Tetragonal BeMg4S5 from first principles

This crystal was derived from BeZn4S5 (I-4m2; itself a constructed crystal) by replacing Zn by Mg.

We optimised the atoms and lattice with plane-wave r2SCAN in our DFT code, keeping the symmetry. We then ran the hybrid HSE06 (VASP) and TASK (VASP) on the result. For comparison we relaxed it with PBEsol (our DFT code).

Computing times, on virtual CPUs of a shared AMD EPYC server
Method | k-points | One run
r2SCAN (our DFT code) | 7×7×7 | 75 s on 1 CPU
PBEsol (our DFT code) | 7×7×7 | 43 s on 1 CPU
r2SCAN+rVV10 (our DFT code) | 7×7×7 | 48 s on 1 CPU
TASK (VASP) | 7×7×7 | not given
B1WC (VASP) | 4×4×4 | not given
HSE06 (VASP) | 4×4×4 | not given
One run is the wall time to compute the 10-atom cell from scratch, at fixed geometry with those k-points, plus any analysis of its bands, orbitals and charges, which differs between methods.

The formation energy's elemental references include the S8 molecule. TASK is a meta-GGA for band gaps, whose exchange depends strongly on the kinetic energy density, with LDA correlation.

The crystal is tetragonal (I-4m2). Its primitive cell in extended XYZ format, in Å:
10
Lattice="0 -3.8524 0 -3.8524 0 0 1.9262 -1.9262 -14.0613" pbc="T T T"
Be 0 0 0
S 0 -1.926 -7.031
S 0 -1.926 -12.97
S 0 -1.926 -1.091
S -1.926 -3.852 -9.999
S -1.926 -3.852 -4.062
Mg -1.926 -1.926 -8.515
Mg 0 -3.852 -5.546
Mg -1.926 -1.926 -2.579
Mg 0 -3.852 -11.482

Mg has 4 S at 2.43 Å; Be has 4 S at 2.21 Å.

Property | r2SCAN | HSE06 | PBEsol | TASK
Band gap (eV) | 3.98 | 4.52 | 3.33 | 5.07
Formation energy (eV/atom) | −1.527 | n/a | −1.308 | n/a
Volume per atom (Å³) | 20.87 | n/a | 20.68 | n/a
Mean static permittivity | 7.0 | n/a | 7.3 | n/a
Bulk modulus (GPa) | n/a | n/a | 64 | n/a
Harmonic-mean electron mass (m_e) | 0.469 | n/a | 0.467 | 0.492
Harmonic-mean hole mass (m_e) | 0.84 | n/a | 0.75 | 1.02
Mean electronic permittivity | 3.98 | n/a | 4.39 | n/a

In r2SCAN the gap is nearly direct; the valence edge is mainly S p.

At 0 K, r2SCAN finds no imaginary vibration at the zone centre.